Relaxed structures from a DFT study of these cases:
- an O vacancy with added H and F near the interface of amorphous HfO2 on amorphous InGaZn4O7
- an O vacancy near the interface of amorphous HfO2 on amorphous InGaZn4O7

They can include metastable forms and reference structures, such as a clean host or a free molecule. Learned potentials proposed many of the starting structures, and made any amorphous part.

A periodic cell (FGa11HHf40In11O156Zn44, charge +2), relaxed in r2SCAN:
264
Lattice="11 0 0 0 11 0 0 0 26.5684" pbc="T T T"
O 4.382 8.639 0.192
O 10.986 7.126 0.523
O 2.999 6.491 0.606
In 1.474 2.515 0.848
O 9.738 9.493 0.813
O 6.78 8.951 0.888
Zn 0.193 10.78 1.001
Zn 7.35 7.092 1.065
O 6.186 5.535 1.255
Zn 5.92 1.799 1.396
O 1.335 4.494 1.462
Zn 2.851 8.351 1.464
O 1.85 9.946 1.544
In 7.994 10.504 1.516
O 5.172 10.987 1.512
Zn 4.437 5.996 1.94
O 10.865 1.564 1.986
Zn 3.331 0.041 2.173
O 7.818 1.437 2.213
Zn 10.192 7.92 2.154
O 2.623 1.838 2.473
O 5.37 3.236 2.53
Zn 5.54 9.12 2.468
O 8.885 4.116 2.641
Zn 6.906 4.353 2.65
Ga 9.301 2.355 2.721
O 8.44 7.238 2.742
O 4.249 7.778 2.889
Zn 1.485 5.17 3.221
O 7.051 9.95 3.549
O 3.47 5.397 3.594
Zn 0.979 1.805 3.7
In 3.732 3.187 3.729
O 0.109 6.498 3.655
O 10.23 9.16 3.917
O 3.98 10.554 4.03
In 9.038 5.684 4.09
Zn 8.175 8.619 4.349
Zn 5.782 0.159 4.419
O 1.704 3.495 4.429
O 9.93 1.867 4.47
O 7.072 4.865 4.591
Ga 3.613 7.031 4.594
O 2.182 8.348 4.603
Zn 10.075 10.935 4.682
Ga 0.392 7.949 4.77
O 5.036 2.01 5.02
O 1.256 0.291 5.096
Ga 2.723 10.026 5.19
Zn 6.353 3.336 5.428
O 8.248 7.192 5.647
O 5.003 7.365 5.787
Zn 0.99 4.649 5.873
O 9.998 4.932 5.859
Zn 9.514 3.026 6.066
Zn 6.5 6.119 6.06
O 8.882 10.492 6.145
O 2.31 6.061 6.166
O 5.963 10.776 6.445
Ga 1.17 1.33 6.641
O 0.07 7.953 6.591
Zn 4.654 1.291 6.771
O 7.727 2.413 6.754
O 5.316 4.454 6.831
O 0.392 2.948 6.923
Zn 5.267 8.939 6.887
O 3.229 9.524 6.949
Ga 7.619 0.501 7
Zn 3.68 5.296 7.326
In 9.419 6.55 7.306
Zn 10.116 9.572 7.322
O 2.835 1.17 7.444
Zn 1.932 7.66 7.497
O 0.217 0.193 7.762
O 7.543 5.574 7.967
In 6.561 3.651 8.374
O 5.228 2.006 8.506
Ga 2.578 10.515 8.531
O 3.432 6.835 8.626
Zn 0.604 3.906 8.669
O 10.695 5.617 8.715
O 6.098 8.362 8.71
O 9.315 8.403 8.716
O 7.613 0.234 8.816
O 2.552 4.147 8.877
O 1.559 9.015 8.996
Zn 3.293 2.373 9.178
Ga 0.181 0.972 9.446
Zn 4.23 8.364 9.534
Zn 5.7 0.537 9.674
In 6.689 6.504 9.662
O 4.108 10.304 9.747
O 10.615 2.651 9.811
O 1.965 0.817 9.895
In 7.692 9.348 9.906
O 5.339 4.939 10.083
In 10.873 8.936 10.213
In 3.269 5.575 10.31
O 7.331 3.02 10.373
O 10.037 10.925 10.375
Zn 8.243 1.254 10.536
Ga 10.285 5.961 10.452
O 8.449 6.072 10.789
O 4.039 2.157 10.995
O 0.545 7.136 11.1
O 6.835 10.907 11.203
Zn 5.563 3.339 11.331
O 3.7 7.538 11.329
Zn 8.436 4.22 11.378
O 6.571 7.841 11.385
O 9.099 8.862 11.48
In 3.26 0.103 11.632
Zn 10.775 2.693 11.743
O 10.443 4.631 11.756
Zn 2.015 8.106 12.146
O 1.495 9.98 12.133
O 2.584 4.928 12.195
Zn 9.539 10.579 12.317
O 9.211 1.542 12.389
Zn 2.918 2.928 12.453
Zn 8.198 7.506 12.547
Ga 5.106 8.024 12.476
Zn 0.763 5.557 12.897
O 4.598 9.731 13.016
O 1.1 2.637 13.075
Zn 6.433 10.632 13.103
O 5.003 3.824 13.178
O 3.559 1.174 13.415
O 8.098 4.001 13.366
H 8.812 4.646 13.567
Zn 3.81 5.437 13.664
O 6.652 1.488 13.794
O 9.307 6.568 13.821
O 5.292 6.81 13.849
O 1.441 7.224 13.77
Zn 0.937 10.525 13.919
Ga 8.379 2.118 13.974
O 9.989 9.832 14.031
O 7.215 9.048 14.145
Zn 10.63 7.966 14.182
Zn 6.401 4.678 14.26
Hf 4.784 2.153 14.71
F 10.866 4.682 14.722
Zn 3.905 10.077 14.933
Hf 0.821 2.666 15.052
O 2.026 9.52 15.202
O 9.705 2.257 15.253
O 3.004 3.052 15.33
O 0.99 0.775 15.404
O 3.032 5.715 15.394
O 7.164 5.87 15.567
Hf 6.178 7.682 15.658
Hf 8.539 9.755 15.658
O 5.809 3.526 15.815
Hf 9.303 5.855 15.844
Hf 2.181 7.525 15.831
O 4.86 0.525 15.929
O 4.239 8.349 16.003
O 0.189 7.151 16.055
O 7.832 0.636 16.216
O 8.624 7.775 16.246
O 8.493 4.128 16.604
O 10.336 9.65 16.58
O 6.703 9.371 16.745
O 1.052 3.594 16.87
Hf 2.958 4.416 16.962
Hf 1.16 10.53 17.073
Hf 8.828 2.183 17.308
O 5.417 6.606 17.264
Hf 6.488 4.764 17.395
Hf 6.088 0.124 17.488
O 2.166 8.754 17.597
O 9.865 5.984 17.849
Hf 10.36 7.96 17.844
O 10.445 0.945 17.903
O 2.696 6.268 17.894
O 2.135 0.992 17.992
O 4.64 4.08 18.106
Hf 4.101 7.874 18.264
O 4.761 9.906 18.539
Hf 0.858 2.386 18.571
O 7.416 3.249 18.608
O 7.782 0.649 18.721
O 9.975 3.197 18.773
O 8.709 8.778 18.779
O 7.379 5.963 18.881
O 0.17 9.668 18.897
O 5.249 1.509 19.064
O 2.26 3.895 19.076
Hf 8.998 4.892 19.383
O 0.515 7.221 19.473
Hf 9.439 10.636 19.624
O 5.569 7.666 19.743
Hf 4.162 3.232 19.934
Hf 1.776 5.718 20.052
Hf 7.612 7.79 20.165
O 2.977 7.612 20.27
Hf 4.399 10.961 20.259
Hf 7.177 2.021 20.408
O 2.45 10.401 20.373
O 0.828 2.062 20.547
Hf 1.159 8.874 20.493
O 10.871 4.783 20.659
O 9.079 1.309 20.774
O 8.981 6.523 20.809
O 5.812 3.505 20.948
O 3.458 1.647 21.046
O 3.534 5.001 21.01
O 6.247 0.331 21.136
O 8.383 3.827 21.094
O 8.52 9.553 21.135
O 10.958 10.481 21.183
Hf 10.215 2.817 21.526
Hf 4.716 7.509 21.603
Hf 1.706 0.712 21.83
O 4.614 9.557 21.796
O 6.712 8.131 22.097
O 10.926 8.066 22.115
O 1.445 6.095 22.152
Hf 10.197 5.979 22.376
O 5.71 5.938 22.54
O 7.308 2.223 22.69
Hf 6.758 4.161 22.748
Hf 9.803 9.872 22.843
Hf 6.397 10.163 22.779
O 10.964 1.358 22.879
O 1.825 9.712 22.886
O 1.869 3.457 23.038
Hf 3.164 4.852 23.059
O 10.336 4.023 23.173
O 3.535 7.286 23.248
O 8.288 5.632 23.267
Hf 1.501 7.736 23.508
O 8.203 10.891 23.512
O 4.707 3.573 23.584
O 2.429 1.066 23.731
O 8.791 8.327 23.798
Hf 7.086 7.122 24.039
O 5.626 0.512 24.165
Hf 0.628 2.564 24.453
O 10.937 6.714 24.46
O 5.86 8.833 24.483
Hf 7.691 1.573 24.632
O 10.878 9.616 24.626
Hf 4.1 2.003 24.792
O 7.331 3.745 24.812
O 2.465 5.779 24.793
Zn 9.233 4.163 24.915
Hf 1.904 10.492 24.942
O 9.532 2.105 24.957
O 5.597 6.142 25.189
O 2.223 8.492 25.258
Hf 3.956 7.249 25.424
O 2.489 2.934 25.645
Hf 9.848 8.101 25.626
O 3.652 0.109 25.777
O 0.034 4.102 25.75
O 8.192 6.987 25.856
O 0.835 0.901 25.985
Zn 6.015 4.45 26.142
Hf 5.507 10.201 26.076
O 7.266 0.33 26.231
O 5.384 2.568 26.215
Hf 1.155 5.663 26.395

A periodic cell (FGa11HHf40In11O156Zn44), relaxed in r2SCAN:
264
Lattice="11 0 0 0 11 0 0 0 26.5684" pbc="T T T"
O 4.394 8.576 0.103
O 2.947 6.44 0.641
O 10.94 7.108 0.554
In 1.455 2.528 0.839
O 6.751 8.952 0.928
O 9.699 9.489 0.873
Zn 7.331 7.099 1.115
Zn 0.114 10.798 1.056
O 6.156 5.549 1.318
O 1.87 9.969 1.29
Zn 2.854 8.352 1.413
Zn 5.883 1.772 1.457
O 1.266 4.485 1.46
O 5.157 10.956 1.527
In 7.966 10.493 1.603
O 10.837 1.574 2.015
Zn 4.41 6.014 1.979
Zn 3.298 0.045 2.114
Zn 10.144 7.915 2.182
O 7.785 1.436 2.293
O 2.602 1.842 2.456
Zn 5.512 9.122 2.52
O 5.381 3.236 2.586
O 8.877 4.128 2.666
Zn 6.904 4.365 2.698
Ga 9.276 2.364 2.766
O 8.402 7.256 2.776
O 4.186 7.804 2.862
Zn 1.451 5.194 3.198
O 3.433 5.413 3.595
O 0.09 6.519 3.646
O 7.009 9.956 3.582
Zn 0.958 1.836 3.716
In 3.704 3.207 3.728
O 10.235 9.185 3.894
O 3.923 10.592 3.988
In 9.013 5.72 4.116
Zn 5.726 0.207 4.393
O 1.685 3.532 4.392
O 9.927 1.881 4.501
Zn 8.184 8.729 4.489
O 7.065 4.887 4.618
Ga 3.561 7.033 4.62
O 2.153 8.376 4.55
Zn 10.109 10.948 4.712
Ga 0.374 7.968 4.767
O 4.985 2.048 5.024
O 1.217 0.295 5.098
Ga 2.7 10.041 5.178
Zn 6.334 3.351 5.436
O 8.254 7.214 5.659
O 5.014 7.389 5.698
Zn 1.013 4.701 5.857
O 10.013 4.971 5.853
Zn 9.521 3.073 6.092
Zn 6.496 6.159 6.084
O 8.84 10.379 6.071
O 2.344 6.114 6.176
O 5.95 10.821 6.386
O 0.064 7.967 6.575
Ga 1.117 1.337 6.66
O 7.723 2.41 6.686
Zn 4.618 1.292 6.758
O 5.289 4.505 6.818
Zn 5.284 8.946 6.835
Ga 7.633 0.496 6.908
O 0.438 3.01 6.859
O 3.248 9.492 6.892
In 9.43 6.592 7.317
O 2.793 1.111 7.389
Zn 3.68 5.364 7.425
Zn 10.145 9.588 7.364
Zn 1.954 7.717 7.54
O 10.989 0.338 7.731
O 7.574 5.573 7.929
In 6.482 3.691 8.361
O 6.248 8.344 8.43
O 5.155 2.007 8.486
Ga 2.668 10.473 8.501
Zn 0.662 3.959 8.613
O 7.685 0.265 8.722
O 10.701 5.643 8.701
O 3.439 6.943 8.72
O 9.35 8.431 8.757
O 1.403 9.157 8.846
O 2.607 4.186 8.856
Zn 3.276 2.385 9.213
Ga 0.228 0.944 9.469
Zn 5.73 0.568 9.628
In 6.751 6.485 9.621
O 4.185 10.257 9.646
O 10.757 2.665 9.696
Zn 4.562 8.317 9.678
O 2.039 0.809 9.839
In 7.668 9.361 9.853
O 5.29 4.997 10.024
Zn 8.234 1.397 10.297
O 7.213 3.168 10.255
In 10.882 8.998 10.303
In 3.26 5.611 10.375
Ga 10.326 5.974 10.45
O 10.107 10.967 10.53
O 8.464 6.055 10.872
O 6.236 8.043 10.948
O 0.56 7.196 11.047
O 6.929 0.028 11.097
O 4.047 2.148 11.06
Zn 5.54 3.432 11.327
Zn 8.51 4.179 11.549
O 8.97 8.849 11.525
In 3.346 0.049 11.567
Zn 10.878 2.73 11.625
O 3.748 7.361 11.562
O 10.58 4.655 11.697
O 8.998 2.243 11.849
O 1.589 9.922 11.978
O 2.494 4.742 12.129
Zn 2.045 8.065 12.129
Zn 2.748 2.745 12.397
Zn 9.479 10.556 12.387
Zn 8.359 7.312 12.544
Ga 5.199 7.993 12.597
O 4.751 9.803 12.64
O 0.994 1.997 12.941
Zn 0.748 5.422 13.039
Zn 6.457 10.744 12.957
O 5.164 4.02 13.198
O 6.568 6.968 13.413
O 3.623 0.959 13.528
Ga 8.155 2.191 13.507
O 6.413 1.636 13.608
O 8.226 4.042 13.617
O 1.562 7.115 13.735
Zn 1.023 10.674 13.74
Zn 3.534 5.022 13.798
O 9.056 0.69 13.938
Zn 6.55 5.059 13.94
O 9.534 6.441 13.923
O 10.334 9.586 13.926
O 7.13 9.482 14.313
O 2.96 3.205 14.435
Zn 10.788 7.81 14.396
H 0.444 4.588 14.465
O 4.536 8.098 14.636
Zn 4.112 10.259 14.579
Hf 4.801 2.241 14.676
Hf 1.12 2.596 14.942
O 2.261 9.695 14.971
Hf 8.799 10.177 15.313
Hf 9.211 5.018 15.359
Hf 2.633 7.678 15.442
O 0.9 0.765 15.496
F 10.132 2.973 15.463
O 3.122 5.724 15.538
Hf 6.567 7.777 15.505
O 7.316 5.801 15.631
O 4.873 0.666 15.999
O 5.049 3.728 16.124
O 8.505 8.2 16.108
O 0.698 7.805 16.202
O 7.997 3.611 16.349
O 7.748 0.587 16.413
O 10.272 9.891 16.644
O 1.732 3.296 16.774
Hf 1.314 10.207 16.869
O 5.449 6.592 17.012
O 5.949 9.12 16.952
O 9.809 5.869 17.075
Hf 3.349 4.564 17.188
O 2.944 8.745 17.226
Hf 6.584 4.74 17.447
Hf 8.646 2.094 17.549
Hf 10.121 7.909 17.473
Hf 5.953 0.067 17.601
O 1.992 0.67 17.992
Hf 4.537 7.938 18.176
O 10.253 0.953 18.256
O 10.19 3.444 18.275
O 3 6.216 18.35
Hf 0.93 2.254 18.483
O 7.285 3.05 18.623
O 4.893 4.313 18.556
O 0.387 9.297 18.665
O 7.724 5.918 18.79
O 7.635 0.512 18.897
O 8.765 8.695 18.898
O 4.856 9.895 18.926
O 5.095 1.491 19.165
O 2.358 3.772 19.151
O 0.203 6.71 19.232
Hf 9.581 5.129 19.262
Hf 9.431 10.593 19.573
O 5.631 7.422 19.841
Hf 4.217 3.198 20.099
Hf 1.856 5.65 20.071
Hf 7.682 7.676 20.272
Hf 1.126 8.799 20.417
O 0.764 1.944 20.484
Hf 7.271 2.055 20.517
Hf 4.408 10.971 20.518
O 8.69 3.741 20.64
O 2.444 10.313 20.56
O 2.738 7.53 20.661
O 9.096 1.194 20.821
O 0.029 4.643 20.751
O 9.023 6.445 20.983
O 10.916 10.35 21.057
O 3.414 1.638 21.243
O 5.873 3.45 21.164
O 3.51 4.914 21.218
O 8.38 9.55 21.264
O 6.218 0.475 21.38
Hf 10.21 2.769 21.544
Hf 4.703 7.386 21.687
Hf 1.655 0.701 21.904
O 4.734 9.446 21.872
O 6.741 7.986 22.148
O 10.993 7.984 22.063
O 1.393 5.906 22.354
Hf 10.203 5.889 22.535
O 5.748 5.896 22.629
O 7.669 2.437 22.714
Hf 6.616 10.019 22.714
O 10.858 1.123 22.938
O 1.651 3.132 22.872
Hf 9.912 9.864 22.854
Hf 6.509 4.08 23.042
O 1.669 9.713 23.033
Hf 2.864 4.575 23.139
O 10.286 3.922 23.227
O 3.592 7.33 23.384
O 8.266 5.461 23.485
Hf 1.56 7.689 23.471
O 8.296 10.86 23.57
O 4.589 3.48 23.661
O 8.872 8.234 23.759
O 2.368 0.959 23.851
Hf 7.121 7.079 24.096
O 5.715 0.568 24.226
Hf 0.507 2.416 24.512
O 10.951 6.7 24.488
O 6.086 8.883 24.497
Hf 7.727 1.479 24.662
O 2.446 5.656 24.827
O 10.782 9.679 24.753
Hf 4.066 1.86 24.877
Zn 9.131 4.111 24.935
O 7.187 3.557 25.021
O 9.53 2.059 25.101
Hf 1.852 10.391 25.091
O 5.615 6.073 25.234
O 2.117 8.357 25.314
Hf 3.918 7.106 25.464
O 2.383 2.927 25.552
O 10.974 4.083 25.75
Hf 9.852 8.101 25.654
O 3.679 0.015 25.802
O 8.178 7.03 25.916
O 0.805 0.887 26.062
Hf 5.563 10.152 26.071
O 7.277 0.35 26.319
Zn 5.904 4.379 26.302
O 5.101 2.583 26.4
Hf 1.082 5.644 26.388

A periodic cell (FGa11HHf40In11O156Zn44, charge +2), relaxed in HSE06:
264
Lattice="11 0 0 0 11 0 0 0 26.5684" pbc="T T T"
O 4.375 8.61 0.168
O 10.963 7.105 0.495
O 2.977 6.48 0.595
In 1.462 2.51 0.85
O 9.729 9.485 0.806
O 6.755 8.958 0.917
Zn 0.186 10.777 1.012
Zn 7.336 7.098 1.064
O 6.17 5.539 1.251
Zn 5.916 1.794 1.405
O 1.314 4.487 1.449
Zn 2.85 8.355 1.445
O 1.849 9.947 1.544
In 7.991 10.495 1.509
O 5.147 10.987 1.497
Zn 4.43 6.03 1.942
O 10.871 1.574 1.988
Zn 10.193 7.91 2.144
Zn 3.312 0.061 2.187
O 7.847 1.428 2.182
O 2.62 1.866 2.471
Zn 5.525 9.157 2.508
O 5.394 3.223 2.558
Ga 9.305 2.369 2.712
O 8.886 4.127 2.653
Zn 6.902 4.378 2.662
O 8.445 7.238 2.738
O 4.226 7.805 2.886
Zn 1.494 5.194 3.194
O 3.477 5.42 3.589
O 0.121 6.54 3.641
O 7.049 9.976 3.555
Zn 0.981 1.847 3.713
In 3.739 3.21 3.718
O 10.228 9.2 3.918
O 3.991 10.586 4.036
In 9.043 5.701 4.093
Zn 8.19 8.632 4.326
Zn 5.786 0.198 4.449
O 1.722 3.535 4.415
O 9.944 1.91 4.461
O 7.084 4.898 4.589
Ga 3.604 7.059 4.601
O 2.182 8.395 4.628
Zn 10.071 10.978 4.689
Ga 0.392 7.99 4.762
O 5.023 2.075 5.042
O 1.275 0.345 5.126
Ga 2.731 10.072 5.2
Zn 6.357 3.389 5.471
O 8.269 7.217 5.641
O 5.018 7.415 5.758
Zn 1.016 4.69 5.862
O 10.022 4.985 5.851
Zn 6.518 6.168 6.049
Zn 9.546 3.075 6.069
O 2.344 6.108 6.144
O 8.891 10.57 6.158
O 5.991 10.843 6.454
O 0.073 7.997 6.58
Ga 1.184 1.385 6.67
Zn 4.671 1.348 6.793
O 7.755 2.48 6.768
O 0.428 3.017 6.936
O 5.371 4.532 6.865
Zn 5.286 8.987 6.871
O 3.266 9.587 6.947
Ga 7.637 0.577 7.022
Zn 3.713 5.359 7.315
In 9.436 6.598 7.307
Zn 10.139 9.643 7.307
O 2.848 1.212 7.467
Zn 1.957 7.733 7.478
O 0.185 0.308 7.789
O 7.585 5.632 7.997
In 6.611 3.724 8.413
O 5.26 2.097 8.501
Ga 2.611 10.568 8.543
O 3.455 6.905 8.606
Zn 0.63 3.991 8.688
O 6.127 8.405 8.686
O 9.289 8.478 8.676
O 7.628 0.329 8.835
O 10.656 5.662 8.759
O 2.594 4.209 8.87
O 1.531 9.107 8.934
Zn 3.321 2.432 9.193
Ga 0.226 1.058 9.487
Zn 4.28 8.415 9.534
Zn 5.679 0.664 9.732
In 6.745 6.567 9.675
O 4.126 10.348 9.756
O 2.006 0.861 9.917
O 10.739 2.746 9.903
In 7.662 9.448 9.859
O 5.393 5.007 10.098
In 10.831 9.004 10.129
In 3.347 5.635 10.265
O 7.377 3.115 10.412
O 10.088 10.991 10.383
Ga 10.259 6.026 10.499
Zn 8.251 1.337 10.584
O 8.432 6.13 10.858
O 4.115 2.153 10.986
O 0.487 7.272 11.036
O 6.832 10.987 11.204
O 3.664 7.596 11.306
O 6.493 7.941 11.336
Zn 5.6 3.387 11.353
O 9.043 8.962 11.415
In 3.26 0.11 11.634
Zn 8.331 4.354 11.632
Zn 10.724 2.837 11.832
O 10.451 4.809 11.892
O 2.758 4.947 12.13
Zn 1.939 8.082 12.123
O 1.529 9.993 12.156
Zn 9.604 10.612 12.307
O 9.27 1.558 12.422
Zn 2.983 2.949 12.454
Ga 5.048 8.075 12.455
Zn 8.064 7.797 12.59
Zn 1.01 5.343 12.969
O 4.588 9.773 13.042
O 1.122 2.974 13.146
H 9.6 5.938 13.143
Zn 6.417 10.67 13.087
O 5.017 3.776 13.226
O 3.499 1.214 13.396
O 8.119 3.951 13.472
Zn 3.944 5.434 13.663
O 9.279 6.644 13.736
O 5.291 6.887 13.829
O 1.459 7.135 13.761
O 6.662 1.445 13.88
Zn 0.965 10.488 13.928
Ga 8.386 2.188 13.967
O 10.003 9.777 14.007
O 7.248 9.023 14.078
Zn 10.728 7.962 14.244
Zn 6.517 4.473 14.332
Hf 4.766 2.104 14.727
F 10.789 4.703 14.809
Zn 3.884 10.005 14.964
Hf 0.808 2.646 15.099
O 1.995 9.443 15.23
O 9.713 2.203 15.306
O 3.036 5.631 15.348
O 1.008 0.745 15.383
O 2.997 2.97 15.399
O 7.132 5.822 15.588
Hf 6.16 7.625 15.646
Hf 8.54 9.724 15.626
Hf 9.243 5.736 15.845
O 4.833 0.464 15.932
O 5.73 3.478 15.887
Hf 2.201 7.435 15.864
O 4.225 8.291 16.015
O 0.195 7.114 16.057
O 8.641 7.723 16.135
O 7.828 0.576 16.251
O 8.417 4.054 16.61
O 10.317 9.61 16.568
O 6.697 9.329 16.677
O 1.05 3.575 16.884
Hf 2.978 4.367 16.954
Hf 1.149 10.479 17.066
Hf 8.815 2.127 17.318
O 5.425 6.581 17.27
Hf 6.463 4.726 17.431
Hf 6.088 0.073 17.472
O 2.198 8.745 17.626
O 9.784 5.93 17.802
O 2.697 6.265 17.783
Hf 10.316 7.9 17.808
O 10.43 0.9 17.929
O 2.103 0.954 17.979
O 4.625 4.08 18.163
Hf 4.095 7.843 18.263
O 4.788 9.857 18.538
Hf 0.846 2.351 18.577
O 7.413 3.215 18.643
O 7.761 0.606 18.733
O 9.974 3.177 18.748
O 8.67 8.72 18.74
O 7.362 5.917 18.915
O 0.136 9.596 18.863
O 5.231 1.469 19.061
O 2.247 3.873 19.076
Hf 8.976 4.838 19.411
O 0.504 7.147 19.421
Hf 9.427 10.592 19.599
O 5.557 7.628 19.753
Hf 4.147 3.192 19.957
Hf 1.735 5.658 20.095
Hf 7.602 7.744 20.163
Hf 4.394 10.922 20.246
O 2.957 7.538 20.265
Hf 7.172 1.976 20.419
Hf 1.152 8.823 20.433
O 2.447 10.344 20.361
O 0.822 2.028 20.547
O 10.848 4.743 20.668
O 9.079 1.259 20.762
O 8.961 6.476 20.834
O 3.442 1.59 21.041
O 5.796 3.445 20.974
O 3.509 4.941 21.029
O 6.228 0.285 21.136
O 8.38 3.77 21.099
O 8.546 9.483 21.095
O 10.963 10.43 21.153
Hf 10.208 2.766 21.533
Hf 4.711 7.471 21.6
Hf 1.693 0.656 21.826
O 4.591 9.518 21.794
O 10.956 8.022 22.074
O 6.698 8.118 22.097
O 1.427 6.034 22.165
Hf 10.166 5.942 22.411
O 5.727 5.911 22.521
O 7.314 2.176 22.686
Hf 6.712 4.1 22.783
Hf 9.791 9.798 22.798
Hf 6.34 10.138 22.798
O 10.963 1.319 22.866
O 1.818 9.691 22.895
O 1.855 3.417 23.044
Hf 3.137 4.81 23.071
O 10.328 3.984 23.167
O 3.524 7.239 23.241
O 8.266 5.554 23.314
Hf 1.5 7.709 23.49
O 8.183 10.804 23.495
O 4.693 3.545 23.595
O 2.407 1.036 23.731
O 8.829 8.224 23.733
Hf 7.075 7.095 24.019
O 5.621 0.499 24.18
O 10.936 6.685 24.443
Hf 0.618 2.523 24.454
O 5.864 8.813 24.482
Hf 7.708 1.505 24.613
O 10.86 9.579 24.599
Hf 4.076 1.971 24.813
O 7.3 3.654 24.833
O 2.455 5.748 24.795
O 9.537 2.059 24.939
Zn 9.209 4.106 24.901
Hf 1.887 10.462 24.936
O 5.585 6.11 25.165
O 2.21 8.459 25.242
Hf 3.94 7.213 25.419
O 2.458 2.904 25.645
Hf 9.844 8.08 25.608
O 0.015 4.072 25.743
O 3.642 0.076 25.758
O 8.161 7.025 25.846
O 0.827 0.872 25.982
Zn 5.988 4.424 26.149
Hf 5.497 10.178 26.094
O 7.26 0.307 26.226
O 5.302 2.567 26.253
Hf 1.133 5.638 26.379
